Relaxed structures from a DFT study of the reaction C2H2(g) → C2H2* (addition to dangling bonds; one C atom bonds to each site) at two neighbouring atoms of a step's edge (bare C and bare C) on otherwise H-covered 4H-SiC(0001) with bilayer steps

They can include metastable forms and reference structures, such as a clean host or a free molecule. Learned potentials proposed many of the starting structures, and made any amorphous part.

A slab (C80H62Si80), relaxed in r2SCAN+rVV10 with the first 96 atoms held:
222
Lattice="12.2996 0 0 0 21.3035 0 0 0 20" pbc="T T F"
H 0 1.775 6
H 3.075 1.775 6
H 6.15 1.775 6
H 9.225 1.775 6
H 1.537 4.438 6
H 4.612 4.438 6
H 7.687 4.438 6
H 10.762 4.438 6
H 0 7.101 6
H 3.075 7.101 6
H 6.15 7.101 6
H 9.225 7.101 6
H 1.537 9.764 6
H 4.612 9.764 6
H 7.687 9.764 6
H 10.762 9.764 6
H 0 12.427 6
H 3.075 12.427 6
H 6.15 12.427 6
H 9.225 12.427 6
H 1.537 15.09 6
H 4.612 15.09 6
H 7.687 15.09 6
H 10.762 15.09 6
H 0 17.753 6
H 3.075 17.753 6
H 6.15 17.753 6
H 9.225 17.753 6
H 1.537 20.416 6
H 4.612 20.416 6
H 7.687 20.416 6
H 10.762 20.416 6
C 0 1.775 7.08
C 3.075 1.775 7.08
C 6.15 1.775 7.08
C 9.225 1.775 7.08
C 1.537 4.438 7.08
C 4.612 4.438 7.08
C 7.687 4.438 7.08
C 10.762 4.438 7.08
C 0 7.101 7.08
C 3.075 7.101 7.08
C 6.15 7.101 7.08
C 9.225 7.101 7.08
C 1.537 9.764 7.08
C 4.612 9.764 7.08
C 7.687 9.764 7.08
C 10.762 9.764 7.08
C 0 12.427 7.08
C 3.075 12.427 7.08
C 6.15 12.427 7.08
C 9.225 12.427 7.08
C 1.537 15.09 7.08
C 4.612 15.09 7.08
C 7.687 15.09 7.08
C 10.762 15.09 7.08
C 0 17.753 7.08
C 3.075 17.753 7.08
C 6.15 17.753 7.08
C 9.225 17.753 7.08
C 1.537 20.416 7.08
C 4.612 20.416 7.08
C 7.687 20.416 7.08
C 10.762 20.416 7.08
Si 0 0 7.707
Si 3.075 0 7.707
Si 6.15 0 7.707
Si 9.225 0 7.707
Si 1.537 2.663 7.707
Si 4.612 2.663 7.707
Si 7.687 2.663 7.707
Si 10.762 2.663 7.707
Si 0 5.326 7.707
Si 3.075 5.326 7.707
Si 6.15 5.326 7.707
Si 9.225 5.326 7.707
Si 1.537 7.989 7.707
Si 4.612 7.989 7.707
Si 7.687 7.989 7.707
Si 10.762 7.989 7.707
Si 0 10.652 7.707
Si 3.075 10.652 7.707
Si 6.15 10.652 7.707
Si 9.225 10.652 7.707
Si 1.537 13.315 7.707
Si 4.612 13.315 7.707
Si 7.687 13.315 7.707
Si 10.762 13.315 7.707
Si 0 15.978 7.707
Si 3.075 15.978 7.707
Si 6.15 15.978 7.707
Si 9.225 15.978 7.707
Si 1.537 18.641 7.707
Si 4.612 18.641 7.707
Si 7.687 18.641 7.707
Si 10.762 18.641 7.707
C 0 0.007 9.547
C 3.076 0.01 9.547
C 6.15 0.011 9.547
C 9.224 0.01 9.547
C 1.537 2.65 9.578
C 4.613 2.656 9.58
C 7.687 2.656 9.58
C 10.763 2.65 9.578
C 0 5.298 9.601
C 3.073 5.297 9.601
C 6.15 5.304 9.606
C 9.227 5.297 9.601
C 1.537 7.97 9.603
C 4.609 7.958 9.59
C 7.691 7.958 9.59
C 10.763 7.969 9.603
C 0 10.645 9.608
C 3.072 10.645 9.607
C 6.15 10.637 9.604
C 9.228 10.644 9.607
C 1.539 13.32 9.595
C 4.615 13.316 9.6
C 7.685 13.316 9.6
C 10.761 13.32 9.595
C 0 15.995 9.6
C 3.076 15.994 9.6
C 6.15 15.995 9.6
C 9.224 15.994 9.6
C 1.538 18.678 9.65
C 10.762 18.678 9.65
C 4.613 18.679 9.65
C 7.687 18.679 9.65
Si 0 1.756 10.172
Si 3.075 1.76 10.172
Si 6.15 1.762 10.173
Si 9.224 1.76 10.172
Si 1.536 4.401 10.23
Si 4.611 4.409 10.233
Si 7.688 4.409 10.233
Si 10.764 4.401 10.23
Si 0 7.068 10.235
Si 3.072 7.067 10.236
Si 6.15 7.087 10.232
Si 9.228 7.067 10.236
Si 1.537 9.746 10.246
Si 4.608 9.747 10.245
Si 7.691 9.747 10.245
Si 10.762 9.746 10.246
Si 0 12.431 10.206
Si 3.076 12.427 10.214
Si 6.15 12.414 10.219
Si 9.224 12.427 10.214
Si 1.538 15.1 10.214
Si 4.614 15.098 10.215
Si 7.686 15.098 10.216
Si 10.762 15.1 10.214
Si 0 17.772 10.245
Si 3.076 17.771 10.245
Si 6.15 17.771 10.245
Si 9.224 17.771 10.245
Si 1.539 20.498 10.257
Si 4.613 20.499 10.258
Si 7.687 20.499 10.258
Si 10.761 20.498 10.257
H 6.15 12.403 11.713
H 0 12.464 11.698
H 3.073 12.453 11.705
H 9.227 12.452 11.705
H 1.537 15.094 11.704
H 4.614 15.096 11.706
H 7.686 15.096 11.706
H 10.762 15.094 11.704
H 0 17.737 11.736
H 3.075 17.736 11.736
H 6.15 17.736 11.736
H 9.224 17.736 11.736
C 0 1.587 12.048
C 3.077 1.595 12.049
C 6.15 1.599 12.05
C 9.223 1.595 12.049
C 1.534 4.292 12.117
C 4.615 4.311 12.121
C 7.685 4.311 12.121
C 10.765 4.293 12.117
C 0 6.994 12.122
C 3.057 6.984 12.123
C 6.15 7.015 12.119
C 9.242 6.984 12.123
C 4.591 9.501 12.063
C 7.709 9.5 12.063
C 1.532 9.643 12.121
C 10.768 9.643 12.121
Si 1.54 0.522 12.347
Si 4.614 0.527 12.348
Si 7.686 0.527 12.348
Si 10.76 0.522 12.347
H 1.531 10.658 12.542
H 10.768 10.658 12.542
Si 0 3.36 12.721
Si 3.073 3.372 12.722
Si 6.15 3.377 12.723
Si 9.226 3.372 12.722
Si 1.527 6.082 12.739
Si 4.598 6.112 12.743
Si 7.702 6.112 12.744
Si 10.773 6.082 12.739
Si 0 8.772 12.754
Si 3.067 8.781 12.759
Si 9.232 8.781 12.759
Si 6.15 8.905 12.786
H 1.542 21.208 13.7
H 4.614 21.213 13.701
H 7.685 21.213 13.701
H 10.758 21.208 13.7
H 0 3.349 14.211
H 3.076 3.36 14.212
H 6.15 3.363 14.213
H 9.224 3.36 14.212
H 1.527 6.086 14.23
H 4.608 6.118 14.234
H 7.692 6.119 14.234
H 10.773 6.086 14.23
H 0 8.769 14.244
H 3.068 8.759 14.249
H 9.232 8.759 14.249
H 6.15 8.865 14.272

A slab (C80H62Si80, net moment 2 μB), relaxed in r2SCAN+rVV10 with the first 96 atoms held:
222
Lattice="12.2996 0 0 0 21.3035 0 0 0 20" pbc="T T F"
H 0 1.775 6
H 3.075 1.775 6
H 6.15 1.775 6
H 9.225 1.775 6
H 1.537 4.438 6
H 4.612 4.438 6
H 7.687 4.438 6
H 10.762 4.438 6
H 0 7.101 6
H 3.075 7.101 6
H 6.15 7.101 6
H 9.225 7.101 6
H 1.537 9.764 6
H 4.612 9.764 6
H 7.687 9.764 6
H 10.762 9.764 6
H 0 12.427 6
H 3.075 12.427 6
H 6.15 12.427 6
H 9.225 12.427 6
H 1.537 15.09 6
H 4.612 15.09 6
H 7.687 15.09 6
H 10.762 15.09 6
H 0 17.753 6
H 3.075 17.753 6
H 6.15 17.753 6
H 9.225 17.753 6
H 1.537 20.416 6
H 4.612 20.416 6
H 7.687 20.416 6
H 10.762 20.416 6
C 0 1.775 7.08
C 3.075 1.775 7.08
C 6.15 1.775 7.08
C 9.225 1.775 7.08
C 1.537 4.438 7.08
C 4.612 4.438 7.08
C 7.687 4.438 7.08
C 10.762 4.438 7.08
C 0 7.101 7.08
C 3.075 7.101 7.08
C 6.15 7.101 7.08
C 9.225 7.101 7.08
C 1.537 9.764 7.08
C 4.612 9.764 7.08
C 7.687 9.764 7.08
C 10.762 9.764 7.08
C 0 12.427 7.08
C 3.075 12.427 7.08
C 6.15 12.427 7.08
C 9.225 12.427 7.08
C 1.537 15.09 7.08
C 4.612 15.09 7.08
C 7.687 15.09 7.08
C 10.762 15.09 7.08
C 0 17.753 7.08
C 3.075 17.753 7.08
C 6.15 17.753 7.08
C 9.225 17.753 7.08
C 1.537 20.416 7.08
C 4.612 20.416 7.08
C 7.687 20.416 7.08
C 10.762 20.416 7.08
Si 0 0 7.707
Si 3.075 0 7.707
Si 6.15 0 7.707
Si 9.225 0 7.707
Si 1.537 2.663 7.707
Si 4.612 2.663 7.707
Si 7.687 2.663 7.707
Si 10.762 2.663 7.707
Si 0 5.326 7.707
Si 3.075 5.326 7.707
Si 6.15 5.326 7.707
Si 9.225 5.326 7.707
Si 1.537 7.989 7.707
Si 4.612 7.989 7.707
Si 7.687 7.989 7.707
Si 10.762 7.989 7.707
Si 0 10.652 7.707
Si 3.075 10.652 7.707
Si 6.15 10.652 7.707
Si 9.225 10.652 7.707
Si 1.537 13.315 7.707
Si 4.612 13.315 7.707
Si 7.687 13.315 7.707
Si 10.762 13.315 7.707
Si 0 15.978 7.707
Si 3.075 15.978 7.707
Si 6.15 15.978 7.707
Si 9.225 15.978 7.707
Si 1.537 18.641 7.707
Si 4.612 18.641 7.707
Si 7.687 18.641 7.707
Si 10.762 18.641 7.707
C 0 0.006 9.546
C 3.075 0.007 9.546
C 6.15 0.007 9.546
C 9.225 0.007 9.546
C 1.537 2.65 9.578
C 10.762 2.65 9.578
C 4.612 2.65 9.579
C 7.687 2.65 9.579
C 0 5.298 9.601
C 3.074 5.298 9.603
C 6.15 5.298 9.604
C 9.225 5.298 9.603
C 1.537 7.969 9.604
C 4.612 7.963 9.599
C 7.687 7.963 9.6
C 10.762 7.969 9.604
C 0 10.645 9.609
C 3.073 10.646 9.606
C 6.15 10.647 9.604
C 9.227 10.646 9.606
C 1.538 13.32 9.596
C 4.613 13.32 9.597
C 7.687 13.32 9.597
C 10.761 13.32 9.596
C 0 15.994 9.6
C 3.075 15.995 9.6
C 6.15 15.994 9.6
C 9.225 15.994 9.6
C 1.538 18.677 9.649
C 4.612 18.677 9.649
C 7.687 18.677 9.65
C 10.762 18.677 9.649
Si 0 1.756 10.172
Si 3.075 1.757 10.172
Si 6.15 1.757 10.172
Si 9.225 1.757 10.172
Si 1.537 4.4 10.231
Si 4.612 4.402 10.232
Si 7.688 4.402 10.232
Si 10.763 4.4 10.231
Si 0 7.066 10.235
Si 3.073 7.067 10.238
Si 6.15 7.068 10.241
Si 9.226 7.067 10.238
Si 1.537 9.745 10.244
Si 10.762 9.745 10.244
Si 4.612 9.754 10.231
Si 7.687 9.754 10.23
Si 0 12.43 10.207
Si 3.076 12.428 10.211
Si 6.15 12.427 10.216
Si 9.223 12.428 10.211
Si 1.538 15.101 10.214
Si 4.613 15.1 10.215
Si 7.687 15.1 10.215
Si 10.762 15.101 10.214
Si 0 17.771 10.244
Si 3.075 17.771 10.245
Si 6.15 17.771 10.245
Si 9.225 17.771 10.245
Si 1.538 20.496 10.257
Si 4.613 20.497 10.257
Si 7.687 20.497 10.257
Si 10.762 20.496 10.257
H 3.08 12.449 11.703
H 6.15 12.436 11.707
H 9.22 12.449 11.703
H 0 12.463 11.698
H 1.537 15.094 11.704
H 4.613 15.095 11.705
H 7.687 15.095 11.705
H 10.762 15.094 11.704
H 0 17.736 11.736
H 3.075 17.736 11.736
H 6.15 17.736 11.736
H 9.225 17.736 11.736
C 0 1.586 12.048
C 3.075 1.587 12.048
C 6.15 1.589 12.048
C 9.225 1.587 12.048
C 1.536 4.292 12.118
C 4.611 4.294 12.12
C 7.689 4.294 12.12
C 10.764 4.292 12.118
C 0 6.993 12.122
C 3.067 6.989 12.128
C 6.15 6.984 12.133
C 9.232 6.989 12.128
C 4.607 9.504 12.061
C 7.692 9.503 12.061
C 1.532 9.643 12.12
C 10.768 9.643 12.12
Si 1.538 0.518 12.347
Si 4.613 0.52 12.347
Si 7.687 0.52 12.347
Si 10.762 0.518 12.347
H 1.527 10.658 12.542
H 10.773 10.658 12.542
Si 0 3.36 12.72
Si 3.074 3.362 12.72
Si 6.15 3.364 12.721
Si 9.226 3.362 12.72
Si 1.531 6.082 12.739
Si 4.606 6.085 12.743
Si 7.694 6.085 12.743
Si 10.768 6.082 12.739
Si 0 8.77 12.751
Si 3.061 8.78 12.761
Si 6.15 8.792 12.772
Si 9.239 8.78 12.761
H 1.538 21.201 13.698
H 4.613 21.203 13.699
H 7.687 21.203 13.699
H 10.762 21.201 13.698
H 0 3.348 14.21
H 3.073 3.35 14.211
H 9.226 3.35 14.211
H 6.15 3.352 14.211
H 1.528 6.089 14.23
H 4.603 6.09 14.234
H 7.697 6.09 14.234
H 10.771 6.089 14.23
H 0 8.771 14.241
H 3.077 8.788 14.25
H 9.223 8.788 14.25
H 6.15 8.804 14.259

A slab (C80H62Si80), relaxed in r2SCAN+rVV10 with the first 96 atoms held:
222
Lattice="12.2996 0 0 0 21.3035 0 0 0 20" pbc="T T F"
H 0 1.775 6
H 3.075 1.775 6
H 6.15 1.775 6
H 9.225 1.775 6
H 1.537 4.438 6
H 4.612 4.438 6
H 7.687 4.438 6
H 10.762 4.438 6
H 0 7.101 6
H 3.075 7.101 6
H 6.15 7.101 6
H 9.225 7.101 6
H 1.537 9.764 6
H 4.612 9.764 6
H 7.687 9.764 6
H 10.762 9.764 6
H 0 12.427 6
H 3.075 12.427 6
H 6.15 12.427 6
H 9.225 12.427 6
H 1.537 15.09 6
H 4.612 15.09 6
H 7.687 15.09 6
H 10.762 15.09 6
H 0 17.753 6
H 3.075 17.753 6
H 6.15 17.753 6
H 9.225 17.753 6
H 1.537 20.416 6
H 4.612 20.416 6
H 7.687 20.416 6
H 10.762 20.416 6
C 0 1.775 7.08
C 3.075 1.775 7.08
C 6.15 1.775 7.08
C 9.225 1.775 7.08
C 1.537 4.438 7.08
C 4.612 4.438 7.08
C 7.687 4.438 7.08
C 10.762 4.438 7.08
C 0 7.101 7.08
C 3.075 7.101 7.08
C 6.15 7.101 7.08
C 9.225 7.101 7.08
C 1.537 9.764 7.08
C 4.612 9.764 7.08
C 7.687 9.764 7.08
C 10.762 9.764 7.08
C 0 12.427 7.08
C 3.075 12.427 7.08
C 6.15 12.427 7.08
C 9.225 12.427 7.08
C 1.537 15.09 7.08
C 4.612 15.09 7.08
C 7.687 15.09 7.08
C 10.762 15.09 7.08
C 0 17.753 7.08
C 3.075 17.753 7.08
C 6.15 17.753 7.08
C 9.225 17.753 7.08
C 1.537 20.416 7.08
C 4.612 20.416 7.08
C 7.687 20.416 7.08
C 10.762 20.416 7.08
Si 0 0 7.707
Si 3.075 0 7.707
Si 6.15 0 7.707
Si 9.225 0 7.707
Si 1.537 2.663 7.707
Si 4.612 2.663 7.707
Si 7.687 2.663 7.707
Si 10.762 2.663 7.707
Si 0 5.326 7.707
Si 3.075 5.326 7.707
Si 6.15 5.326 7.707
Si 9.225 5.326 7.707
Si 1.537 7.989 7.707
Si 4.612 7.989 7.707
Si 7.687 7.989 7.707
Si 10.762 7.989 7.707
Si 0 10.652 7.707
Si 3.075 10.652 7.707
Si 6.15 10.652 7.707
Si 9.225 10.652 7.707
Si 1.537 13.315 7.707
Si 4.612 13.315 7.707
Si 7.687 13.315 7.707
Si 10.762 13.315 7.707
Si 0 15.978 7.707
Si 3.075 15.978 7.707
Si 6.15 15.978 7.707
Si 9.225 15.978 7.707
Si 1.537 18.641 7.707
Si 4.612 18.641 7.707
Si 7.687 18.641 7.707
Si 10.762 18.641 7.707
C 0 0.006 9.546
C 3.075 0.007 9.546
C 6.15 0.007 9.546
C 9.225 0.007 9.546
C 1.537 2.65 9.578
C 10.762 2.65 9.578
C 4.612 2.65 9.579
C 7.687 2.65 9.579
C 0 5.298 9.601
C 3.074 5.298 9.603
C 6.15 5.298 9.604
C 9.225 5.298 9.603
C 1.537 7.969 9.604
C 4.612 7.963 9.6
C 7.687 7.963 9.6
C 10.762 7.969 9.604
C 0 10.645 9.608
C 3.073 10.646 9.606
C 6.15 10.647 9.604
C 9.227 10.646 9.606
C 1.538 13.32 9.596
C 4.613 13.32 9.597
C 7.686 13.32 9.597
C 10.761 13.32 9.596
C 0 15.994 9.6
C 3.075 15.994 9.6
C 6.15 15.994 9.6
C 9.225 15.994 9.6
C 1.538 18.677 9.649
C 4.612 18.677 9.649
C 7.687 18.677 9.649
C 10.762 18.677 9.649
Si 0 1.756 10.172
Si 3.075 1.757 10.172
Si 6.15 1.757 10.172
Si 9.225 1.757 10.172
Si 1.537 4.4 10.23
Si 4.612 4.402 10.232
Si 7.688 4.402 10.232
Si 10.763 4.4 10.23
Si 0 7.067 10.235
Si 3.073 7.067 10.238
Si 6.15 7.068 10.241
Si 9.226 7.067 10.238
Si 1.537 9.746 10.244
Si 10.763 9.746 10.244
Si 4.612 9.755 10.23
Si 7.688 9.754 10.23
Si 0 12.43 10.206
Si 3.076 12.428 10.211
Si 6.15 12.427 10.216
Si 9.223 12.428 10.211
Si 1.538 15.1 10.214
Si 4.613 15.1 10.215
Si 7.687 15.1 10.215
Si 10.762 15.1 10.214
Si 0 17.771 10.244
Si 3.075 17.771 10.244
Si 6.15 17.771 10.244
Si 9.225 17.771 10.244
Si 1.538 20.496 10.257
Si 4.613 20.497 10.257
Si 7.687 20.497 10.257
Si 10.762 20.496 10.257
H 3.08 12.448 11.703
H 6.15 12.435 11.707
H 9.22 12.448 11.703
H 0 12.462 11.698
H 1.537 15.093 11.704
H 4.612 15.094 11.705
H 7.687 15.095 11.705
H 10.762 15.093 11.704
H 0 17.736 11.736
H 3.075 17.736 11.736
H 6.15 17.736 11.736
H 9.225 17.736 11.736
C 0 1.586 12.047
C 3.075 1.587 12.048
C 6.15 1.589 12.048
C 9.225 1.587 12.048
C 1.536 4.292 12.118
C 4.611 4.295 12.12
C 7.689 4.294 12.12
C 10.764 4.292 12.118
C 0 6.993 12.122
C 3.067 6.989 12.128
C 6.15 6.986 12.134
C 9.232 6.989 12.128
C 4.606 9.504 12.06
C 7.693 9.504 12.06
C 1.532 9.643 12.12
C 10.768 9.643 12.12
Si 1.538 0.518 12.346
Si 4.613 0.52 12.347
Si 7.687 0.52 12.347
Si 10.762 0.518 12.346
H 1.526 10.658 12.541
H 10.773 10.658 12.541
Si 0 3.36 12.72
Si 3.074 3.362 12.72
Si 6.15 3.364 12.721
Si 9.226 3.362 12.72
Si 1.532 6.082 12.739
Si 4.607 6.085 12.743
Si 7.693 6.085 12.743
Si 10.768 6.082 12.739
Si 0 8.771 12.751
Si 3.061 8.78 12.76
Si 6.15 8.792 12.771
Si 9.239 8.78 12.76
H 1.538 21.202 13.698
H 4.613 21.203 13.698
H 7.687 21.203 13.698
H 10.762 21.202 13.698
H 0 3.348 14.21
H 3.073 3.35 14.21
H 6.15 3.352 14.211
H 9.227 3.35 14.21
H 1.529 6.089 14.23
H 4.603 6.091 14.234
H 7.696 6.091 14.234
H 10.771 6.089 14.23
H 0 8.771 14.241
H 3.079 8.789 14.249
H 9.221 8.789 14.249
H 6.15 8.812 14.258

A slab (C80H62Si80), relaxed in r2SCAN+rVV10 with the first 96 atoms held:
222
Lattice="12.2996 0 0 0 21.3035 0 0 0 22.5" pbc="T T F"
H 0 1.775 6
H 3.075 1.775 6
H 6.15 1.775 6
H 9.225 1.775 6
H 1.537 4.438 6
H 4.612 4.438 6
H 7.687 4.438 6
H 10.762 4.438 6
H 0 7.101 6
H 3.075 7.101 6
H 6.15 7.101 6
H 9.225 7.101 6
H 1.537 9.764 6
H 4.612 9.764 6
H 7.687 9.764 6
H 10.762 9.764 6
H 0 12.427 6
H 3.075 12.427 6
H 6.15 12.427 6
H 9.225 12.427 6
H 1.537 15.09 6
H 4.612 15.09 6
H 7.687 15.09 6
H 10.762 15.09 6
H 0 17.753 6
H 3.075 17.753 6
H 6.15 17.753 6
H 9.225 17.753 6
H 1.537 20.416 6
H 4.612 20.416 6
H 7.687 20.416 6
H 10.762 20.416 6
C 0 1.775 7.08
C 3.075 1.775 7.08
C 6.15 1.775 7.08
C 9.225 1.775 7.08
C 1.537 4.438 7.08
C 4.612 4.438 7.08
C 7.687 4.438 7.08
C 10.762 4.438 7.08
C 0 7.101 7.08
C 3.075 7.101 7.08
C 6.15 7.101 7.08
C 9.225 7.101 7.08
C 1.537 9.764 7.08
C 4.612 9.764 7.08
C 7.687 9.764 7.08
C 10.762 9.764 7.08
C 0 12.427 7.08
C 3.075 12.427 7.08
C 6.15 12.427 7.08
C 9.225 12.427 7.08
C 1.537 15.09 7.08
C 4.612 15.09 7.08
C 7.687 15.09 7.08
C 10.762 15.09 7.08
C 0 17.753 7.08
C 3.075 17.753 7.08
C 6.15 17.753 7.08
C 9.225 17.753 7.08
C 1.537 20.416 7.08
C 4.612 20.416 7.08
C 7.687 20.416 7.08
C 10.762 20.416 7.08
Si 0 0 7.707
Si 3.075 0 7.707
Si 6.15 0 7.707
Si 9.225 0 7.707
Si 1.537 2.663 7.707
Si 4.612 2.663 7.707
Si 7.687 2.663 7.707
Si 10.762 2.663 7.707
Si 0 5.326 7.707
Si 3.075 5.326 7.707
Si 6.15 5.326 7.707
Si 9.225 5.326 7.707
Si 1.537 7.989 7.707
Si 4.612 7.989 7.707
Si 7.687 7.989 7.707
Si 10.762 7.989 7.707
Si 0 10.652 7.707
Si 3.075 10.652 7.707
Si 6.15 10.652 7.707
Si 9.225 10.652 7.707
Si 1.537 13.315 7.707
Si 4.612 13.315 7.707
Si 7.687 13.315 7.707
Si 10.762 13.315 7.707
Si 0 15.978 7.707
Si 3.075 15.978 7.707
Si 6.15 15.978 7.707
Si 9.225 15.978 7.707
Si 1.537 18.641 7.707
Si 4.612 18.641 7.707
Si 7.687 18.641 7.707
Si 10.762 18.641 7.707
C 0 0.007 9.547
C 3.076 0.01 9.547
C 6.15 0.011 9.547
C 9.224 0.01 9.547
C 1.537 2.65 9.578
C 4.613 2.656 9.58
C 7.687 2.656 9.58
C 10.763 2.65 9.578
C 0 5.298 9.601
C 3.073 5.297 9.601
C 6.15 5.304 9.606
C 9.227 5.297 9.601
C 1.537 7.97 9.603
C 4.609 7.958 9.59
C 7.691 7.958 9.59
C 10.763 7.969 9.603
C 0 10.645 9.608
C 3.072 10.645 9.607
C 6.15 10.637 9.604
C 9.228 10.644 9.607
C 1.539 13.32 9.595
C 4.615 13.316 9.6
C 7.685 13.316 9.6
C 10.761 13.32 9.595
C 0 15.995 9.6
C 3.076 15.994 9.6
C 6.15 15.995 9.6
C 9.224 15.994 9.6
C 1.538 18.678 9.65
C 10.762 18.678 9.65
C 4.613 18.679 9.65
C 7.687 18.679 9.65
Si 0 1.756 10.172
Si 3.075 1.76 10.172
Si 6.15 1.762 10.173
Si 9.224 1.76 10.172
Si 1.536 4.401 10.23
Si 4.611 4.409 10.233
Si 7.688 4.409 10.233
Si 10.764 4.401 10.23
Si 0 7.068 10.235
Si 3.072 7.067 10.236
Si 6.15 7.087 10.232
Si 9.228 7.067 10.236
Si 1.537 9.746 10.246
Si 4.608 9.747 10.245
Si 7.691 9.747 10.245
Si 10.762 9.746 10.246
Si 0 12.431 10.206
Si 3.076 12.427 10.214
Si 6.15 12.414 10.219
Si 9.224 12.427 10.214
Si 1.538 15.1 10.214
Si 4.614 15.098 10.215
Si 7.686 15.098 10.216
Si 10.762 15.1 10.214
Si 0 17.772 10.245
Si 3.076 17.771 10.245
Si 6.15 17.771 10.245
Si 9.224 17.771 10.245
Si 1.539 20.498 10.257
Si 4.613 20.499 10.258
Si 7.687 20.499 10.258
Si 10.761 20.498 10.257
H 6.15 12.403 11.713
H 0 12.464 11.698
H 3.073 12.453 11.705
H 9.227 12.452 11.705
H 1.537 15.094 11.704
H 4.614 15.096 11.706
H 7.686 15.096 11.706
H 10.762 15.094 11.704
H 0 17.737 11.736
H 3.075 17.736 11.736
H 6.15 17.736 11.736
H 9.224 17.736 11.736
C 0 1.587 12.048
C 3.077 1.595 12.049
C 6.15 1.599 12.05
C 9.223 1.595 12.049
C 1.534 4.292 12.117
C 4.615 4.311 12.121
C 7.685 4.311 12.121
C 10.765 4.292 12.117
C 0 6.994 12.122
C 3.057 6.984 12.123
C 6.15 7.015 12.119
C 9.242 6.984 12.123
C 4.591 9.501 12.063
C 7.709 9.5 12.063
C 1.532 9.643 12.121
C 10.768 9.643 12.121
Si 1.54 0.522 12.347
Si 4.614 0.527 12.348
Si 7.686 0.527 12.348
Si 10.76 0.522 12.347
H 1.531 10.658 12.542
H 10.768 10.658 12.542
Si 0 3.36 12.721
Si 3.073 3.372 12.722
Si 6.15 3.377 12.723
Si 9.226 3.372 12.722
Si 1.527 6.082 12.739
Si 4.598 6.112 12.743
Si 7.702 6.112 12.744
Si 10.773 6.082 12.739
Si 0 8.772 12.754
Si 3.067 8.781 12.759
Si 9.233 8.781 12.759
Si 6.15 8.905 12.786
H 1.542 21.208 13.7
H 4.614 21.213 13.701
H 7.685 21.213 13.701
H 10.758 21.208 13.7
H 0 3.349 14.211
H 3.076 3.36 14.212
H 6.15 3.363 14.213
H 9.224 3.36 14.212
H 1.527 6.086 14.23
H 4.608 6.118 14.234
H 7.692 6.119 14.234
H 10.773 6.086 14.23
H 0 8.769 14.244
H 3.068 8.759 14.249
H 9.232 8.759 14.249
H 6.15 8.865 14.272
